Relaxed surfaces of CsRbTc3Sb3WMo2Se3 (P21/m)

Miller indices refer to the conventional cell with roughly a = 9.8 Å, b = 4.5 Å, c = 16.8 Å, beta = 90.3°. A slab's termination, or an adsorbate's site, needn't be the most stable one. Unless it was free, the lattice is the bulk crystal's, which may come from another functional.

A (10-1) slab (4 Cs, 8 Mo, 4 Rb, 12 Sb, 12 Se, 12 Tc and 4 W atoms), relaxed in r2SCAN+rVV10:
56
Lattice="4.4717 0 0 0 19.5678 0 0 0 30.597" pbc="T T F"
Sb 3.354 13.652 8.052
Cs 3.354 0.314 8.321
Se 3.354 3.85 8.377
Sb 1.118 16.753 8.486
Rb 3.354 9.539 8.663
Se 1.118 6.821 8.812
Tc 1.118 14.261 9.558
W 1.118 4.371 9.801
Tc 3.354 15.77 9.8
Mo 3.354 5.883 10.02
Sb 1.118 11.704 10.502
Se 1.118 1.902 10.728
Tc 3.354 13.306 10.76
Mo 3.354 3.411 10.987
Tc 1.118 16.33 11.201
Mo 1.118 6.437 11.431
Sb 3.354 17.931 11.51
Se 3.354 7.937 11.689
Tc 1.118 13.867 12.169
Mo 1.118 3.964 12.403
Tc 3.354 15.364 12.404
W 3.354 5.472 12.617
Sb 3.354 12.858 13.465
Se 3.354 3.024 13.609
Cs 1.118 9.758 13.845
Rb 1.118 0.257 13.931
Sb 1.118 15.995 13.896
Se 1.118 6.023 14.057
Se 3.354 18.637 16.54
Rb 3.354 4.835 16.666
Sb 3.354 8.664 16.701
Cs 3.354 14.901 16.752
Se 1.118 2.068 16.988
Sb 1.118 11.801 17.132
W 1.118 19.187 17.98
Mo 3.354 1.128 18.194
Tc 1.118 9.296 18.193
Tc 3.354 10.792 18.428
Se 1.118 16.723 18.908
Sb 1.118 6.729 19.087
Mo 3.354 18.223 19.166
Tc 3.354 8.329 19.396
Mo 1.118 1.681 19.61
Tc 1.118 11.353 19.837
Se 3.354 3.19 19.869
Sb 3.354 12.955 20.095
Mo 1.118 18.776 20.577
W 3.354 0.721 20.796
Tc 1.118 8.889 20.797
Tc 3.354 10.398 21.039
Se 3.354 17.839 21.785
Rb 1.118 15.121 21.934
Sb 3.354 7.906 22.111
Se 1.118 1.242 22.22
Cs 1.118 4.778 22.276
Sb 1.118 11.008 22.545

A (101) slab (4 Cs, 8 Mo, 4 Rb, 12 Sb, 12 Se, 12 Tc and 4 W atoms), relaxed in r2SCAN+rVV10:
56
Lattice="4.4717 0 0 0 19.5022 0 0 0 30.6989" pbc="T T F"
Sb 1.118 18.414 8.041
Cs 1.118 14.407 8.276
Se 1.118 8.608 8.426
Sb 3.354 2.009 8.595
Rb 1.118 5.115 8.651
Se 3.354 11.645 8.807
Tc 3.354 18.959 9.58
Mo 3.354 9.206 9.808
Tc 1.118 0.96 9.854
Mo 1.118 10.713 10.008
Sb 3.354 16.372 10.503
Tc 1.118 17.976 10.739
Se 3.354 6.769 10.81
W 1.118 8.301 11.037
Tc 3.354 1.474 11.285
W 3.354 11.29 11.42
Sb 1.118 3.058 11.605
Se 1.118 12.825 11.63
Tc 3.354 18.493 12.186
Tc 1.118 0.474 12.452
Mo 3.354 8.873 12.451
Mo 1.118 10.381 12.644
Sb 1.118 17.411 13.408
Se 1.118 7.932 13.65
Cs 3.354 5.04 13.942
Sb 3.354 1.074 13.972
Rb 3.354 14.452 14.027
Se 3.354 10.968 14.054
Se 1.118 13.31 16.645
Sb 1.118 3.702 16.727
Rb 1.118 9.826 16.672
Cs 1.118 19.238 16.757
Se 3.354 16.346 17.049
Sb 3.354 6.867 17.291
Mo 3.354 13.897 18.055
Tc 3.354 4.302 18.247
Mo 1.118 15.406 18.248
Tc 1.118 5.786 18.512
Sb 3.354 1.718 19.094
Se 3.354 11.454 19.069
W 1.118 12.988 19.279
Tc 1.118 3.302 19.414
W 3.354 15.977 19.661
Se 1.118 17.509 19.889
Tc 3.354 6.302 19.96
Sb 1.118 7.907 20.196
Mo 3.354 13.565 20.691
Tc 3.354 3.816 20.845
Mo 1.118 15.072 20.89
Tc 1.118 5.319 21.118
Se 1.118 12.633 21.892
Rb 3.354 19.163 22.048
Sb 1.118 2.767 22.104
Se 3.354 15.67 22.273
Cs 3.354 9.871 22.423
Sb 3.354 5.864 22.658

A (001) slab (2 Cs, 4 Mo, 2 Rb, 6 Sb, 6 Se, 6 Tc and 2 W atoms), relaxed in r2SCAN+rVV10 with the first 10 atoms held:
28
Lattice="4.4717 0 0 0 9.6841 0 0 0 30.7126" pbc="T T F"
W 1.118 3.885 12.203
Mo 3.354 5.394 12.42
Se 3.354 2.916 13.4
Rb 1.118 9.639 13.653
Se 1.118 5.963 13.826
Cs 3.354 4.876 16.46
Sb 3.354 8.619 16.511
Sb 1.118 1.934 17.015
Tc 1.118 9.125 18.055
Tc 3.354 0.971 18.314
Se 3.354 3.677 8.183
Se 1.118 6.71 8.608
Rb 3.354 9.65 8.634
Mo 1.118 4.23 9.584
W 3.354 5.738 9.813
Se 1.118 1.774 10.597
Mo 3.354 3.302 10.788
Mo 1.118 6.327 11.219
Se 3.354 7.842 11.454
Sb 1.118 6.553 19.017
Tc 3.354 8.185 19.233
Tc 1.118 1.493 19.728
Sb 3.354 3.123 19.976
Tc 1.118 8.709 20.659
Tc 3.354 0.55 20.911
Sb 3.354 7.74 21.951
Sb 1.118 1.058 22.452
Cs 1.118 4.787 22.527

A (212) slab (8 Cs, 16 Mo, 8 Rb, 24 Sb, 24 Se, 24 Tc and 8 W atoms), relaxed in r2SCAN+rVV10:
112
Lattice="13.182 0 0 6.1162 18.1772 0 0 0 30.6001" pbc="T T F"
Sb 6.093 16.162 8.145
Se 9.805 7.109 8.299
Tc 12.858 0.48 9.04
Mo 9.513 9.526 9.096
Cs 8.986 3.833 9.207
Sb 10.119 0.022 9.37
Rb 5.913 12.614 9.379
Se 6.813 9.16 9.484
Sb 12.627 3.098 9.563
Se 9.224 12.012 9.688
W 11.133 8.112 10.228
Tc 7.464 17.254 10.164
Mo 8.587 7.599 10.638
Tc 18.16 16.714 10.57
Tc 1.094 1.426 10.818
Mo 10.915 10.446 10.878
Sb 16.213 14.844 11.209
Tc 11.731 1.135 11.266
Se 6.622 5.856 11.293
W 8.32 10.163 11.379
Cs 10.543 14.557 11.669
Se 10.326 6.079 11.936
Sb 6.768 15.175 11.88
Sb 3.042 0.013 12.006
Mo 6.357 8.387 11.975
Se 12.74 9.022 12.047
Tc 15.901 17.462 11.979
Rb 14.073 5.758 12.057
Cs 5.763 2.583 12.398
Se 3.71 7.984 12.444
Sb 13.223 17.043 12.393
Rb 15.587 11.203 12.53
Tc 6.503 17.799 12.526
Sb 9.461 1.928 12.633
Mo 10.121 8.616 12.622
Se 6.043 10.905 12.693
W 8.114 6.873 13.212
Tc 17.711 15.985 13.21
Sb 13.183 2.221 13.259
Se 9.797 11.138 13.321
Mo 5.459 6.445 13.664
Tc 15.128 15.541 13.651
Tc 11.284 0.339 13.888
Mo 7.863 9.381 13.932
Se 3.503 4.678 14.283
Sb 13.203 13.618 14.28
Tc 14.818 18.055 14.337
W 5.204 8.953 14.389
Se 7.241 4.908 14.893
Sb 16.938 13.947 14.897
Mo 3.238 7.208 14.984
Cs 7.426 13.262 15.015
Tc 12.885 16.231 15.047
Rb 10.908 4.6 15.15
Se 9.608 7.843 15.178
Sb 6.12 17.017 15.177
Se 13.771 6.797 15.422
Sb 10.193 15.8 15.423
Rb 12.471 10.04 15.45
Cs 2.771 1.377 15.585
Mo 6.959 7.431 15.616
Tc 16.61 16.586 15.553
Sb 6.441 0.693 15.703
Se 16.138 9.732 15.707
W 4.993 5.687 16.211
Sb 10.176 1.021 16.32
Se 6.694 9.961 16.317
Tc 14.677 14.761 16.263
Mo 2.334 5.258 16.668
Tc 12.095 14.3 16.712
Mo 4.738 8.194 16.936
Tc 14.367 17.276 16.95
Se 13.582 3.501 17.279
Sb 10.196 12.418 17.341
W 15.265 7.766 17.388
Tc 11.784 16.832 17.39
Se 4.154 3.734 17.907
Mo 13.258 6.023 17.979
Sb 13.917 12.712 17.967
Rb 7.792 3.437 18.07
Tc 9.811 15.018 18.074
Se 6.487 6.655 18.157
Cs 4.434 12.056 18.202
Sb 16.272 15.773 18.207
Rb 9.306 8.882 18.543
Se 10.639 5.617 18.554
Mo 3.84 6.252 18.625
Sb 7.154 14.627 18.594
Tc 13.594 15.355 18.621
Se 13.053 8.561 18.664
Sb 9.545 17.641 18.72
Cs 12.836 0.082 18.931
W 1.877 4.476 19.221
Se 3.574 8.783 19.308
Tc 11.648 13.505 19.335
Sb 13.282 17.972 19.391
Mo 12.464 4.193 19.722
Tc 9.103 13.213 19.782
Mo 14.791 7.041 19.963
Tc 11.335 16.103 20.03
W 12.245 6.527 20.372
Tc 8.849 15.563 20.436
Se 0.973 2.627 20.913
Sb 10.751 11.542 21.037
Se 3.383 5.479 21.116
Rb 4.284 2.025 21.221
Sb 13.26 14.617 21.23
Cs 14.393 10.806 21.393
Mo 13.866 5.114 21.504
Tc 10.521 14.16 21.56
Se 13.574 7.531 22.301
Sb 10.22 16.655 22.455

A (21-2) slab (8 Cs, 16 Mo, 8 Rb, 24 Sb, 24 Se, 24 Tc and 8 W atoms), relaxed in r2SCAN+rVV10:
112
Lattice="13.182 0 0 -6.019 18.2097 0 0 0 30.697" pbc="T T F"
Sb 7.149 16.136 8.133
Se 3.992 7.048 8.379
Tc -4.523 18.121 9.034
W 5.387 9.013 9.229
Cs 4.533 13.699 9.268
Sb 12.427 1.501 9.408
Sb 3.135 1.946 9.508
Rb 1.392 5.101 9.505
Se 3.09 10.489 9.578
Se 6.869 11.031 9.795
Tc -4.273 15.939 10.135
Mo 5.653 6.866 10.33
Tc 6.762 17.279 10.585
Mo 3.392 8.171 10.732
Tc -2.814 17.81 10.781
Mo 7.022 8.76 11.02
Sb 4.073 17.326 11.216
Tc 1.192 1.157 11.285
Se 0.737 8.193 11.346
Mo 4.907 10.286 11.482
Cs 5.911 3.068 11.785
Sb 7.01 14.904 11.892
Sb -2.378 15.434 11.944
Tc 11.687 1.173 12.01
Se 3.668 5.89 12.014
Rb -3.702 11.919 12.033
W 2.249 10.242 12.072
Se 7.391 6.502 12.248
Sb 9.496 2.739 12.464
Se -0.019 11.689 12.487
Cs 1.301 15.035 12.455
Tc -4.551 16.988 12.514
Sb 0.069 3.307 12.633
Rb 11.034 6.342 12.631
W 5.169 7.925 12.725
Se 3.698 12.334 12.791
Tc 5.947 17.051 13.214
Sb 3.001 0.879 13.281
Mo 2.506 7.928 13.288
Se 6.623 9.997 13.459
Tc 9.813 0.315 13.699
Mo 0.251 9.39 13.719
Tc 0.321 0.881 13.9
Mo 3.997 9.998 14.022
Sb 7.096 0.311 14.316
Se -2.409 9.419 14.275
Tc 11.344 2.338 14.397
Mo 1.741 11.461 14.457
Sb 4.027 16.097 14.937
Se 0.523 7.074 14.953
W -0.896 11.453 15.027
Tc 8.684 2.366 15.114
Cs 2.794 4.318 15.099
Rb 6.342 13.072 15.125
Sb -5.365 16.678 15.157
Se 4.258 7.69 15.279
Se -3.163 12.907 15.418
Sb 6.46 3.918 15.54
Tc 11.612 0.021 15.583
Rb 7.935 7.524 15.572
Cs -1.698 16.278 15.598
W 1.991 9.144 15.67
Se 0.573 13.522 15.744
Sb 10.251 4.5 15.76
Mo -0.645 9.136 16.24
Tc 8.952 0.048 16.3
Sb 0.019 2.076 16.381
Se 3.504 11.177 16.422
Mo -2.902 10.598 16.675
Tc 6.793 1.506 16.797
Tc 10.483 2.072 16.998
Mo 0.844 11.206 16.978
Se 7.654 10.6 17.238
Sb 4.114 1.508 17.416
Mo -1.41 12.668 17.409
Tc 8.331 3.546 17.483
Se -2.602 8.262 17.906
W -4.074 12.671 17.972
Rb 3.244 14.255 18.066
Sb 1.026 17.29 18.064
Tc 5.647 3.609 18.183
Cs -0.206 5.562 18.242
Se 1.114 8.907 18.21
Sb 4.781 17.858 18.233
Se 6.887 14.095 18.449
W -1.154 10.355 18.625
Tc 8.609 1.214 18.687
Rb 4.797 8.677 18.665
Se -2.573 14.707 18.684
Sb 3.473 5.162 18.753
Sb 7.267 5.692 18.805
Cs -4.815 17.528 18.912
Mo 9.371 10.31 19.215
Tc 5.923 1.23 19.412
Se 0.358 12.403 19.351
Sb 10.204 3.27 19.481
Mo 7.255 11.837 19.677
Tc 3.909 2.787 19.916
Mo -2.297 12.425 19.965
Tc 7.515 3.317 20.112
Mo 8.624 13.73 20.367
Tc 5.369 4.658 20.562
Se 7.408 9.565 20.902
Se -1.995 10.107 21.119
Sb 3.979 0.44 21.189
Rb -0.297 15.495 21.192
Sb 7.869 0.885 21.289
Cs 9.745 6.897 21.43
W 8.89 11.584 21.468
Tc 5.618 2.476 21.663
Se -2.896 13.549 22.318
Sb 7.128 4.46 22.564
